Relaxed structures: Pbam PbZrO3(001) on Pm-3m SrZrO3(100)

1 cell of PbZrO3(001) on 4 of SrZrO3(100), with [100] along [011]; the film is strained by −0.4% and −0.8% in the plane and +0.7% along its normal. The learned potential PET-MAD placed the film on the substrate, for up to three pairs of terminations. DFT then relaxed up to 6 Å on each side of the interface, with the rest of the substrate held and the rest of the film rigid, and the same atoms of each slab alone.

The interface (132 O, 24 Pb, 20 Sr and 44 Zr atoms), relaxed in r2SCAN+rVV10:
220
Lattice="4.1398 4.1398 0 -8.2797 8.2797 0 0 0 57.6" pbc="T T F"
O 0.002 2.064 7.089
O -2.065 4.136 7.088
O 2.075 4.136 7.088
O -4.138 6.204 7.089
Zr -2.072 6.205 7.075
O 0.002 6.204 7.089
Zr 2.068 6.205 7.075
O -6.204 8.276 7.088
O -2.064 8.276 7.088
Zr -6.212 10.345 7.075
O -4.138 10.344 7.089
Zr -2.072 10.345 7.075
Sr -0.008 4.134 8.909
Sr 4.132 4.134 8.909
Sr -4.148 8.274 8.909
Sr -0.008 8.274 8.909
O -2.065 2.068 9.029
O -6.205 6.208 9.029
O -2.065 6.208 9.029
O -6.205 10.348 9.029
Zr -2.069 2.069 11.12
O 0.004 2.07 11.115
Zr 2.07 2.069 11.12
O -2.056 4.139 11.117
O 2.084 4.139 11.117
Zr -6.209 6.209 11.12
O -4.136 6.21 11.115
Zr -2.069 6.209 11.12
O 0.004 6.21 11.115
O -6.196 8.279 11.117
O -2.056 8.279 11.117
O -4.136 10.35 11.115
Sr 0 0 13.166
O -2.07 2.07 13.166
O 2.07 2.07 13.166
Sr -4.14 4.14 13.166
Sr 0 4.14 13.166
O -6.21 6.21 13.166
O -2.07 6.21 13.166
Sr -4.14 8.28 13.166
Zr -2.07 2.07 15.236
O 0 2.07 15.236
Zr 2.07 2.07 15.236
O -2.07 4.14 15.236
O 2.07 4.14 15.236
Zr -6.21 6.21 15.236
O -4.14 6.21 15.236
Zr -2.07 6.21 15.236
O 0 6.21 15.236
O -6.21 8.28 15.236
O -2.07 8.28 15.236
O -4.14 10.35 15.236
Sr 0 0 17.306
O -2.07 2.07 17.306
O 2.07 2.07 17.306
Sr -4.14 4.14 17.306
Sr 0 4.14 17.306
O -6.21 6.21 17.306
O -2.07 6.21 17.306
Sr -4.14 8.28 17.306
Zr -2.07 2.07 19.376
O 0 2.07 19.376
Zr 2.07 2.07 19.376
O -2.07 4.14 19.376
O 2.07 4.14 19.376
Zr -6.21 6.21 19.376
O -4.14 6.21 19.376
Zr -2.07 6.21 19.376
O 0 6.21 19.376
O -6.21 8.28 19.376
O -2.07 8.28 19.376
O -4.14 10.35 19.376
Sr 0.003 0.118 21.409
O 1.855 2.178 21.449
Sr 0.104 4.129 21.405
Sr -4.143 4.252 21.406
O 2.187 6.003 21.449
O -2.285 6.318 21.449
Sr -4.025 8.28 21.409
O -1.957 10.139 21.449
O -1.643 4.141 23.258
O 0 6.638 23.254
O -5.781 8.283 23.261
O -4.137 10.779 23.257
Zr -2.053 6.177 23.493
Zr 2.035 6.227 23.493
Zr -6.188 10.326 23.493
Zr -2.095 10.373 23.493
O 0.004 1.723 23.699
O 1.723 4.144 23.706
O -4.137 5.865 23.709
O -2.418 8.284 23.696
O -2.301 2.435 25.533
Sr -0.109 4.007 25.518
Sr 4.043 4.071 25.515
O -1.704 5.984 25.534
O -6.458 6.558 25.537
Sr -4.209 8.184 25.514
Sr -0.135 8.172 25.518
O -5.859 10.106 25.536
O -0.011 1.943 27.139
O -2.199 8.27 27.143
O 1.948 4.137 27.242
O -4.145 6.09 27.241
Zr 2.024 2.069 27.556
Zr -2.103 6.204 27.558
Zr 2.063 6.178 27.557
Zr -2.072 10.306 27.557
O -1.767 4.173 27.79
O 0.031 6.513 27.791
O -6.294 8.237 27.849
O -4.184 10.268 27.853
O -1.619 2.021 29.626
O 1.593 2.15 29.632
Pb -0.209 4.015 29.634
O -2.121 6.66 29.629
Pb -0.127 8.072 29.634
Pb -8.062 8.386 29.608
Pb -4.032 8.501 29.608
O -1.992 9.877 29.634
O -1.834 4.173 31.431
O 0.031 6.451 31.429
O -6.442 8.247 31.406
O -4.176 10.121 31.4
Zr 2.089 2.108 31.682
Zr -6.172 6.231 31.686
Zr -2.11 6.185 31.69
Zr 2.045 6.173 31.686
O 2.079 4.14 31.872
O -4.142 6.217 31.876
O -0.002 2.073 32.073
O -2.076 8.28 32.076
Pb 0.161 0.208 33.745
O -2.233 2.418 33.743
Pb -0.158 3.922 33.744
O -1.699 6.055 33.743
Pb -0.213 8.099 33.742
Pb -3.931 8.461 33.744
O -6.053 10.007 33.743
O -2.445 10.508 33.743
O -0.002 2.075 35.414
O -2.072 8.281 35.412
O 2.069 4.141 35.632
O -4.141 6.207 35.617
Zr 2.097 2.1 35.801
Zr -6.174 6.238 35.802
Zr -2.108 6.184 35.801
Zr 2.041 6.18 35.802
O -1.848 4.173 36.064
O 0.03 6.435 36.07
O -6.442 8.248 36.06
O -4.173 10.124 36.067
O -1.618 2.03 37.867
O 1.613 2.108 37.867
Pb -0.188 4 37.866
O -2.121 6.665 37.867
Pb -0.125 8.07 37.866
Pb -8.093 8.412 37.869
Pb -4.011 8.487 37.869
O -2.025 9.902 37.867
O -1.844 4.173 39.669
O 0.03 6.441 39.666
O -6.442 8.248 39.674
O -4.173 10.122 39.668
Zr 2.096 2.101 39.932
Zr -6.173 6.237 39.932
Zr -2.107 6.184 39.934
Zr 2.041 6.18 39.934
O 2.068 4.141 40.101
O -4.141 6.205 40.117
O -0.002 2.073 40.321
O -2.076 8.28 40.323
Pb 0.161 0.208 41.992
O -2.233 2.418 41.99
Pb -0.158 3.922 41.992
O -1.699 6.055 41.991
Pb -0.213 8.099 41.99
Pb -3.931 8.461 41.992
O -6.053 10.007 41.99
O -2.445 10.508 41.99
O -0.002 2.075 43.661
O -2.072 8.281 43.66
O 2.069 4.141 43.879
O -4.141 6.207 43.864
Zr 2.097 2.1 44.049
Zr -6.174 6.238 44.049
Zr -2.108 6.184 44.048
Zr 2.041 6.18 44.049
O -1.848 4.173 44.311
O 0.03 6.435 44.318
O -6.442 8.248 44.307
O -4.173 10.124 44.314
O 1.531 2.183 46.085
Pb -0.195 4.043 46.098
Pb -0.096 8.083 46.1
Pb -8.099 8.393 46.102
Pb -4.027 8.47 46.105
O -1.957 9.816 46.084
O -1.707 2.105 46.169
O -2.042 6.577 46.166
O -6.18 8.214 47.589
O -4.21 10.382 47.589
O -1.537 4.186 48.106
Zr -6.204 6.252 48.102
O 0.043 6.748 48.105
Zr -6.173 10.355 48.102
Zr 2.083 6.088 48.239
Zr -2.193 6.228 48.237
O 1.723 4.092 48.372
O -4.189 5.872 48.376
O 0.018 1.617 48.616
O -2.518 8.302 48.618
O -5.796 9.661 50.046
O -2.76 10.771 50.045
O -2.245 2.557 50.211
Pb -0.455 4.072 50.181
O -1.582 6.038 50.209
Pb -0.071 7.824 50.184
Pb -7.752 8.663 50.53
Pb -3.759 8.815 50.529

The strained slab of Pbam PbZrO3(001) alone (72 O, 24 Pb and 24 Zr atoms), relaxed in r2SCAN+rVV10:
120
Lattice="4.1398 4.1398 0 -8.2797 8.2797 0 0 0 38.4" pbc="T T F"
O -0.001 2.068 7.537
O -2.069 8.281 7.538
O 2.066 4.141 7.735
O -4.141 6.212 7.731
Zr -1.972 2.006 8.005
Zr 1.971 2.137 8.003
Zr -2.14 6.31 8.008
Zr -2.003 10.252 8.005
O -1.99 4.182 8.19
O 0.039 6.29 8.196
O -6.293 8.24 8.188
O -4.181 10.27 8.188
Pb -0.185 4.209 9.816
Pb 0.061 8.093 9.826
Pb -8.094 8.217 9.817
Pb -4.204 8.47 9.823
O -1.68 1.933 9.941
O 1.68 2.203 9.94
O -2.208 6.604 9.944
O -1.938 9.962 9.943
O -1.907 4.169 11.683
O 0.027 6.379 11.68
O -6.381 8.253 11.689
O -4.17 10.181 11.683
Zr 2.085 2.108 12.016
Zr -6.174 6.228 12.02
Zr -2.109 6.193 12.021
Zr 2.054 6.175 12.017
O 2.071 4.141 12.246
O -4.142 6.209 12.25
O 0 2.074 12.393
O -2.075 8.281 12.395
Pb 0.163 0.209 14.065
O -2.232 2.419 14.063
Pb -0.157 3.923 14.064
O -1.698 6.056 14.063
Pb -0.211 8.1 14.062
Pb -3.93 8.462 14.064
O -6.052 10.008 14.063
O -2.443 10.509 14.063
O -0.001 2.076 15.734
O -2.071 8.282 15.732
O -4.14 6.208 15.937
O 2.07 4.142 15.952
Zr 2.098 2.101 16.121
Zr -6.173 6.239 16.121
Zr -2.107 6.185 16.12
Zr 2.042 6.181 16.122
O -1.847 4.174 16.384
O 0.031 6.436 16.39
O -6.441 8.249 16.379
O -4.172 10.125 16.387
O -1.616 2.031 18.187
O 1.614 2.109 18.187
Pb -0.187 4.001 18.186
O -2.119 6.666 18.187
Pb -0.123 8.071 18.185
Pb -8.092 8.413 18.189
Pb -4.01 8.488 18.189
O -2.024 9.903 18.186
O -1.843 4.174 19.988
O 0.031 6.442 19.986
O -6.44 8.249 19.994
O -4.172 10.123 19.987
Zr 2.098 2.102 20.252
Zr -6.172 6.238 20.252
Zr -2.106 6.185 20.254
Zr 2.042 6.181 20.253
O 2.069 4.142 20.421
O -4.14 6.206 20.437
O 0 2.074 20.64
O -2.075 8.281 20.643
Pb 0.163 0.209 22.312
O -2.232 2.419 22.31
Pb -0.157 3.923 22.311
O -1.698 6.056 22.311
Pb -0.211 8.1 22.309
Pb -3.93 8.462 22.311
O -6.052 10.008 22.31
O -2.443 10.509 22.31
O -0.001 2.076 23.981
O -2.071 8.282 23.979
O 2.07 4.142 24.199
O -4.14 6.208 24.184
Zr 2.098 2.101 24.368
Zr -6.173 6.239 24.369
Zr -2.107 6.185 24.368
Zr 2.042 6.181 24.369
O -1.847 4.174 24.631
O 0.031 6.436 24.637
O -6.441 8.249 24.627
O -4.172 10.125 24.634
O 1.532 2.184 26.405
Pb -0.194 4.044 26.418
Pb -0.095 8.084 26.419
Pb -8.098 8.394 26.422
Pb -4.026 8.471 26.425
O -1.956 9.817 26.404
O -1.706 2.106 26.489
O -2.041 6.578 26.486
O -6.179 8.215 27.909
O -4.208 10.383 27.908
O -1.536 4.187 28.426
Zr -6.203 6.253 28.422
O 0.044 6.749 28.425
Zr -6.171 10.356 28.422
Zr 2.084 6.089 28.559
Zr -2.192 6.229 28.557
O 1.724 4.093 28.692
O -4.188 5.873 28.696
O 0.019 1.618 28.936
O -2.517 8.303 28.938
O -5.795 9.662 30.365
O -2.759 10.772 30.365
O -2.244 2.558 30.53
Pb -0.454 4.073 30.501
O -1.581 6.039 30.529
Pb -0.07 7.825 30.503
Pb -7.751 8.664 30.849
Pb -3.758 8.816 30.848

The interface (132 O, 24 Pb, 20 Sr and 44 Zr atoms), relaxed in r2SCAN+rVV10:
220
Lattice="4.1398 4.1398 0 -8.2797 8.2797 0 0 0 57.6" pbc="T T F"
O 0.002 2.064 7.202
O -2.065 4.136 7.201
O 2.075 4.136 7.201
O -4.138 6.204 7.202
Zr -2.072 6.205 7.189
O 0.002 6.204 7.202
Zr 2.068 6.205 7.189
O -6.204 8.276 7.201
O -2.064 8.276 7.201
Zr -6.212 10.345 7.189
O -4.138 10.344 7.202
Zr -2.072 10.345 7.189
Sr -0.008 4.134 9.023
Sr 4.132 4.134 9.023
Sr -4.148 8.274 9.023
Sr -0.008 8.274 9.023
O -2.065 2.068 9.142
O -6.205 6.208 9.142
O -2.065 6.208 9.142
O -6.205 10.348 9.142
Zr -2.069 2.069 11.234
O 0.004 2.07 11.229
Zr 2.07 2.069 11.234
O -2.056 4.139 11.231
O 2.084 4.139 11.231
Zr -6.209 6.209 11.234
O -4.136 6.21 11.229
Zr -2.069 6.209 11.234
O 0.004 6.21 11.229
O -6.196 8.279 11.231
O -2.056 8.279 11.231
O -4.136 10.35 11.229
Sr 0 0 13.28
O -2.07 2.07 13.28
O 2.07 2.07 13.28
Sr -4.14 4.14 13.28
Sr 0 4.14 13.28
O -6.21 6.21 13.28
O -2.07 6.21 13.28
Sr -4.14 8.28 13.28
Zr -2.07 2.07 15.35
O 0 2.07 15.35
Zr 2.07 2.07 15.35
O -2.07 4.14 15.35
O 2.07 4.14 15.35
Zr -6.21 6.21 15.35
O -4.14 6.21 15.35
Zr -2.07 6.21 15.35
O 0 6.21 15.35
O -6.21 8.28 15.35
O -2.07 8.28 15.35
O -4.14 10.35 15.35
Sr 0 0 17.419
O -2.07 2.07 17.419
O 2.07 2.07 17.419
Sr -4.14 4.14 17.419
Sr 0 4.14 17.419
O -6.21 6.21 17.419
O -2.07 6.21 17.419
Sr -4.14 8.28 17.419
Zr -2.07 2.07 19.489
O 0 2.07 19.489
Zr 2.07 2.07 19.489
O -2.07 4.14 19.489
O 2.07 4.14 19.489
Zr -6.21 6.21 19.489
O -4.14 6.21 19.489
Zr -2.07 6.21 19.489
O 0 6.21 19.489
O -6.21 8.28 19.489
O -2.07 8.28 19.489
O -4.14 10.35 19.489
Sr -4.032 4.134 21.52
Sr -0.005 4.248 21.52
Sr -8.173 8.276 21.518
Sr -4.144 8.386 21.518
O -1.955 6 21.56
O 1.86 6.324 21.56
O -6.093 10.136 21.564
O -2.284 10.467 21.563
O 0.002 2.492 23.368
O 2.492 4.14 23.362
O -4.14 6.632 23.361
O -1.648 8.282 23.367
Zr 2.035 2.083 23.607
Zr -2.107 6.225 23.603
Zr 2.085 6.173 23.603
Zr -2.057 10.314 23.607
O -2.415 4.142 23.812
O 0.002 5.865 23.811
O -6.557 8.283 23.828
O -4.136 10.002 23.826
O -1.711 1.849 25.645
Sr -0.135 4.035 25.62
O -5.818 5.998 25.649
O -2.292 6.57 25.645
Sr -0.105 8.144 25.62
Sr -4.293 8.162 25.63
Sr -4.258 12.268 25.631
O 1.859 2.462 25.65
O -2.339 4.149 27.338
O 0.009 5.943 27.334
O -6.394 8.285 27.307
O -4.134 10.165 27.308
Zr -2.079 2.09 27.674
Zr -2.051 6.201 27.674
Zr -6.251 10.294 27.672
Zr -2.124 10.309 27.67
O 0.003 2.391 27.905
O -1.744 8.283 27.904
O 2.346 4.158 27.958
O -4.122 6.491 27.954
Pb 0.148 4.224 29.72
Pb -4.059 4.277 29.718
O -1.834 5.864 29.736
O 1.711 6.44 29.736
O -6.344 6.581 29.732
O -5.837 10.214 29.733
Pb 3.931 4.002 29.758
Pb -4.278 8.072 29.756
O 2.154 4.16 31.397
O -4.12 6.301 31.402
O 0.005 2.187 31.567
O -1.95 8.285 31.58
Zr -2.044 2.104 31.784
Zr 2.043 2.055 31.787
Zr -2.038 6.231 31.78
Zr -2.083 10.325 31.782
O -2.328 4.119 32.057
O -0.021 5.955 32.062
O -6.022 8.326 32.065
O -4.093 10.535 32.067
O 2.025 2.529 33.847
Pb -3.948 4.276 33.849
Pb 0.134 4.351 33.849
O 2.12 5.766 33.847
O -5.752 6.174 33.848
O -2.522 6.252 33.847
Pb -4.323 8.144 33.846
Pb -4.259 12.213 33.846
O -0.027 5.986 35.648
O -5.978 8.316 35.649
O -4.105 10.585 35.647
O -2.296 4.112 35.654
Zr 2.038 2.048 35.914
Zr -2.028 2.101 35.913
Zr -2.038 6.244 35.913
Zr -2.093 10.324 35.914
O 0.004 2.068 36.098
O -2.067 8.284 36.081
O 2.069 4.144 36.303
O -4.136 6.217 36.301
Pb 3.933 3.963 37.97
Pb 0.214 4.325 37.972
Pb -3.973 4.352 37.973
O -1.907 5.87 37.971
O 1.701 6.372 37.971
O -6.367 6.561 37.971
Pb -4.293 8.065 37.972
O -5.834 10.199 37.971
O 2.073 4.145 39.64
O -4.136 6.219 39.641
O 0.004 2.071 39.845
O -2.066 8.284 39.86
Zr 2.037 2.048 40.028
Zr -2.028 2.102 40.029
Zr -2.037 6.244 40.029
Zr -2.093 10.323 40.03
O -2.297 4.112 40.287
O -0.027 5.988 40.294
O -5.982 8.316 40.292
O -4.104 10.579 40.298
O 2.025 2.529 42.095
Pb -3.948 4.276 42.097
Pb 0.134 4.351 42.097
O 2.12 5.766 42.094
O -5.752 6.174 42.095
O -2.522 6.252 42.094
Pb -4.323 8.144 42.093
Pb -4.259 12.213 42.093
O -2.296 4.112 43.902
O -0.027 5.986 43.895
O -5.978 8.316 43.896
O -4.105 10.585 43.894
Zr 2.038 2.048 44.162
Zr -2.028 2.101 44.16
Zr -2.038 6.244 44.16
Zr -2.093 10.324 44.161
O 0.004 2.068 44.345
O -2.067 8.284 44.328
O -4.136 6.217 44.548
O 2.069 4.144 44.55
Pb 3.922 3.977 46.205
Pb 0.218 4.311 46.206
Pb -3.973 4.359 46.205
O -1.888 5.865 46.218
O 1.717 6.394 46.218
O -6.386 6.566 46.218
Pb -4.301 8.065 46.205
O -5.846 10.177 46.218
O 2.073 4.143 47.737
O -4.137 6.216 47.74
O 0.003 2.07 48.205
O -2.065 8.285 48.217
Zr -2.058 2.088 48.285
Zr 2.063 2.062 48.286
Zr -2.054 6.222 48.286
Zr -2.081 10.349 48.289
O -2.495 4.083 48.58
O -0.057 5.786 48.583
O -5.779 8.344 48.581
O -4.077 10.782 48.586
O 1.974 2.731 50.262
O 2.169 5.556 50.261
O -5.549 6.117 50.264
O -2.726 6.306 50.262
Pb 3.826 3.972 50.419
Pb 0.315 4.318 50.417
Pb -3.975 4.454 50.409
Pb -4.304 7.969 50.414

The strained slab of Pbam PbZrO3(001) alone (72 O, 24 Pb and 24 Zr atoms), relaxed in r2SCAN+rVV10:
120
Lattice="4.1398 4.1398 0 -8.2797 8.2797 0 0 0 38.4" pbc="T T F"
O -2.14 4.166 7.688
O 0.033 6.137 7.689
O -4.16 10.5 7.726
O -6.045 8.258 7.768
O 0.003 2.029 8.124
Zr -2.112 2.201 8.069
Zr -1.931 6.158 8.063
O -2.117 8.273 8.121
Zr -6.176 10.25 8.074
Zr -2.179 10.379 8.067
O 2.056 4.145 8.342
O -4.137 6.182 8.328
Pb 3.933 4.162 9.84
Pb -4.121 8.075 9.797
Pb -4.143 4.379 9.932
O -2.329 2.328 10.011
Pb 0.241 4.135 9.951
O -1.817 5.946 10.008
O -5.956 10.12 10.011
O -2.318 10.571 10.007
O 2.087 4.15 11.611
O -4.132 6.216 11.611
O 0.011 2.107 11.875
O -2.034 8.285 11.905
Zr -2.039 2.102 12.092
Zr -2.043 6.237 12.086
Zr -6.21 10.326 12.093
Zr -2.086 10.344 12.085
O -2.276 4.117 12.366
O -0.022 6 12.36
O -6.026 8.313 12.383
O -4.103 10.534 12.389
O 2.028 2.532 14.133
Pb -3.945 4.279 14.135
Pb 0.137 4.354 14.135
O 2.123 5.768 14.133
O -5.749 6.176 14.133
O -2.519 6.255 14.133
Pb -4.32 8.146 14.132
Pb -4.256 12.216 14.132
O -2.293 4.115 15.94
O -0.024 5.989 15.934
O -5.975 8.319 15.934
O -4.101 10.588 15.932
Zr -2.025 2.104 16.198
Zr 2.041 2.051 16.2
Zr -2.035 6.247 16.198
Zr -2.09 10.326 16.199
O 0.007 2.071 16.383
O -2.063 8.287 16.367
O 2.072 4.147 16.589
O -4.133 6.219 16.587
Pb 3.936 3.966 18.256
Pb 0.217 4.328 18.258
Pb -3.97 4.354 18.258
O -1.904 5.873 18.256
O 1.704 6.375 18.256
O -6.364 6.564 18.256
Pb -4.29 8.068 18.258
O -5.831 10.201 18.257
O 2.076 4.148 19.925
O -4.133 6.222 19.927
O 0.007 2.074 20.13
O -2.063 8.287 20.145
Zr -2.025 2.104 20.315
Zr 2.04 2.051 20.314
Zr -2.034 6.246 20.315
Zr -2.09 10.326 20.315
O -2.294 4.115 20.573
O -0.024 5.99 20.58
O -5.979 8.319 20.577
O -4.101 10.581 20.583
O 2.028 2.532 22.38
Pb -3.945 4.279 22.382
Pb 0.137 4.354 22.382
O 2.123 5.768 22.38
O -5.749 6.176 22.38
O -2.519 6.255 22.38
Pb -4.32 8.146 22.379
Pb -4.256 12.216 22.379
O -2.293 4.115 24.187
O -0.024 5.989 24.181
O -5.975 8.319 24.182
O -4.101 10.588 24.18
Zr -2.025 2.104 24.446
Zr 2.041 2.051 24.447
Zr -2.035 6.247 24.445
Zr -2.09 10.326 24.447
O 0.007 2.071 24.631
O -2.063 8.287 24.614
O 2.072 4.147 24.836
O -4.133 6.219 24.834
Pb 3.925 3.979 26.491
Pb 0.221 4.314 26.492
Pb -3.97 4.362 26.49
O -1.885 5.868 26.504
O 1.72 6.396 26.504
O -6.383 6.568 26.504
Pb -4.298 8.068 26.491
O -5.843 10.18 26.504
O 2.076 4.146 28.022
O -4.134 6.218 28.026
O 0.006 2.073 28.49
O -2.062 8.287 28.503
Zr -2.055 2.091 28.571
Zr 2.066 2.064 28.571
Zr -2.051 6.225 28.572
Zr -2.078 10.351 28.574
O -2.492 4.086 28.866
O -0.054 5.788 28.869
O -5.776 8.347 28.867
O -4.074 10.785 28.871
O 1.977 2.734 30.548
O 2.172 5.559 30.547
O -5.546 6.12 30.55
O -2.724 6.309 30.547
Pb 3.829 3.975 30.704
Pb 0.318 4.321 30.703
Pb -3.972 4.457 30.694
Pb -4.301 7.971 30.7

The interface (132 O, 24 Pb, 20 Sr and 44 Zr atoms), relaxed in r2SCAN+rVV10:
220
Lattice="4.1398 4.1398 0 -8.2797 8.2797 0 0 0 57.6" pbc="T T F"
O 2.052 2.053 6.875
O -2.088 6.193 6.875
O 2.052 6.193 6.875
O -2.088 10.333 6.875
Sr 0.012 0.011 7.186
Sr -4.128 4.151 7.186
Sr 0.012 4.151 7.186
Sr -4.128 8.29 7.186
Zr 2.069 2.069 8.9
Zr -2.071 6.209 8.9
Zr 2.069 6.209 8.9
Zr -2.071 10.349 8.9
O -0.002 2.063 8.957
O -2.073 4.137 8.957
O 2.067 4.137 8.957
O -4.142 6.203 8.957
O -0.002 6.203 8.957
O -6.213 8.277 8.957
O -2.073 8.277 8.957
O -4.142 10.342 8.957
O 2.069 2.069 11.032
O -2.07 6.209 11.032
O 2.069 6.209 11.032
O -2.07 10.348 11.032
Sr 0 4.137 11.092
Sr -4.14 8.277 11.092
Sr 0 8.277 11.092
Sr -4.14 12.417 11.092
Zr -2.07 2.07 13.088
O 0 2.07 13.088
Zr 2.07 2.07 13.088
O -2.07 4.14 13.088
O 2.07 4.14 13.088
Zr -6.21 6.21 13.088
O -4.14 6.21 13.088
Zr -2.07 6.21 13.088
O 0 6.21 13.088
O -6.21 8.28 13.088
O -2.07 8.28 13.088
O -4.14 10.35 13.088
Sr 0 0 15.157
O -2.07 2.07 15.157
O 2.07 2.07 15.157
Sr -4.14 4.14 15.157
Sr 0 4.14 15.157
O -6.21 6.21 15.157
O -2.07 6.21 15.157
Sr -4.14 8.28 15.157
Zr -2.07 2.07 17.227
O 0 2.07 17.227
Zr 2.07 2.07 17.227
O -2.07 4.14 17.227
O 2.07 4.14 17.227
Zr -6.21 6.21 17.227
O -4.14 6.21 17.227
Zr -2.07 6.21 17.227
O 0 6.21 17.227
O -6.21 8.28 17.227
O -2.07 8.28 17.227
O -4.14 10.35 17.227
Sr 0 0 19.297
O -2.07 2.07 19.297
O 2.07 2.07 19.297
Sr -4.14 4.14 19.297
Sr 0 4.14 19.297
O -6.21 6.21 19.297
O -2.07 6.21 19.297
Sr -4.14 8.28 19.297
O -0.001 1.606 21.243
O -4.139 5.746 21.246
O -1.624 4.139 21.339
O 1.627 4.14 21.337
O -5.764 8.28 21.343
O -2.513 8.281 21.34
Zr -2.058 2.064 21.354
Zr 2.062 2.065 21.354
Zr -6.196 6.205 21.357
Zr -2.078 6.207 21.354
O 0.002 6.628 21.494
O -4.139 10.767 21.498
Sr 0.009 0.107 23.42
O -1.79 2.059 23.411
O 1.767 2.064 23.403
Sr 0 4.059 23.419
Sr -4.133 4.252 23.423
O -5.927 6.201 23.413
O -2.352 6.198 23.403
Sr -4.127 8.201 23.438
O -2.085 4.128 25.126
O 2.11 4.135 25.122
O -6.23 8.275 25.13
O -2.025 8.272 25.131
Zr 2.066 2.087 25.442
Zr -2.062 2.08 25.454
Zr -6.19 6.224 25.46
Zr -2.065 6.219 25.45
O -4.133 10.282 25.724
O -4.129 6.229 25.837
O 0.013 6.154 25.757
O 0.002 2.096 25.85
O -2.046 6.135 27.587
O -6.191 10.35 27.597
O 2.073 6.138 27.657
O -2.056 10.299 27.651
Zr -0.009 1.957 27.976
Zr -4.126 6.102 27.987
Zr -0.007 6.211 28.003
Zr -4.164 10.249 27.964
O -8.148 8.221 28.151
O 0.018 8.217 28.181
O -4.082 8.217 28.307
O 0.023 4.07 28.431
O -3.645 6.112 30.04
Pb -6.506 8.125 29.96
Pb -2.286 8.144 29.999
O -4.168 10.44 30.024
O 0.467 1.888 30.057
Pb 1.813 3.894 30.065
Pb -1.904 4.276 30.076
O -0.445 6.218 30.05
O 0.078 4.057 31.726
O -6.147 6.236 31.783
O 2.093 6.142 31.9
O -3.909 8.204 31.995
Zr -0.02 1.982 32.13
Zr -4.143 6.146 32.095
Zr 0.035 6.165 32.112
Zr -4.098 10.237 32.105
O -8.031 8.245 32.303
O -0.182 8.174 32.336
O 2.156 2.193 32.365
O -2.062 5.847 32.395
O -0.013 2.45 34.168
Pb 1.983 3.854 34.166
Pb -1.904 4.272 34.17
O 0.082 5.687 34.167
O -4.56 6.173 34.167
Pb -6.361 8.065 34.166
Pb -1.846 8.336 34.169
O -3.65 10.234 34.168
O 2.137 2.226 35.967
O -2.065 5.907 35.968
O -8.017 8.237 35.969
O -0.194 8.173 35.975
Zr 0 1.969 36.235
Zr -4.076 6.165 36.233
Zr 0.074 6.162 36.233
Zr -4.131 10.245 36.234
O 2.106 6.129 36.418
O -4.105 8.205 36.401
O 0.031 4.065 36.623
O -2.034 10.277 36.621
O 0.408 1.84 38.291
Pb 1.895 3.884 38.29
Pb -1.824 4.246 38.292
O -3.945 5.791 38.291
O -0.337 6.293 38.291
Pb -6.331 7.986 38.292
Pb -1.871 8.412 38.293
O -4.265 10.622 38.291
O 0.035 4.066 39.96
O -2.034 10.28 39.962
O 2.106 6.132 40.165
O -4.104 8.205 40.18
Zr -0.001 1.969 40.349
Zr -4.075 6.165 40.349
Zr 0.074 6.162 40.349
Zr -4.131 10.244 40.35
O 2.138 2.22 40.618
O -2.065 5.909 40.614
O -8.02 8.237 40.612
O -0.195 8.173 40.607
O -0.013 2.45 42.415
Pb 1.983 3.854 42.413
Pb -1.904 4.272 42.417
O 0.082 5.687 42.414
O -4.56 6.173 42.415
Pb -6.361 8.065 42.414
Pb -1.846 8.336 42.417
O -3.65 10.234 42.415
O 2.137 2.226 44.214
O -2.065 5.907 44.215
O -8.017 8.237 44.216
O -0.194 8.173 44.222
Zr 0 1.969 44.482
Zr -4.076 6.165 44.48
Zr 0.074 6.162 44.48
Zr -4.131 10.245 44.481
O -4.105 8.205 44.648
O 2.106 6.129 44.665
O 0.031 4.065 44.871
O -2.034 10.277 44.868
O 0.395 1.818 46.538
Pb 1.884 3.898 46.525
Pb -1.82 4.232 46.526
O -3.926 5.786 46.538
O -0.321 6.314 46.538
Pb -6.339 7.986 46.525
Pb -1.871 8.42 46.525
O -4.284 10.626 46.539
O 0.035 4.064 48.057
O -2.035 10.276 48.06
O 2.105 6.131 48.525
O -4.104 8.206 48.537
Zr 0.025 1.982 48.606
Zr -4.092 6.143 48.607
Zr 0.043 6.149 48.605
Zr -4.119 10.269 48.609
O 2.165 2.424 48.906
O -2.095 5.707 48.903
O -0.393 8.144 48.901
O -7.817 8.265 48.902
O -0.064 2.652 50.582
O 0.131 5.477 50.581
O -4.765 6.227 50.582
O -3.448 10.178 50.584
Pb 1.788 3.893 50.739
Pb -1.723 4.239 50.737
Pb -6.342 7.889 50.735
Pb -1.873 8.515 50.729
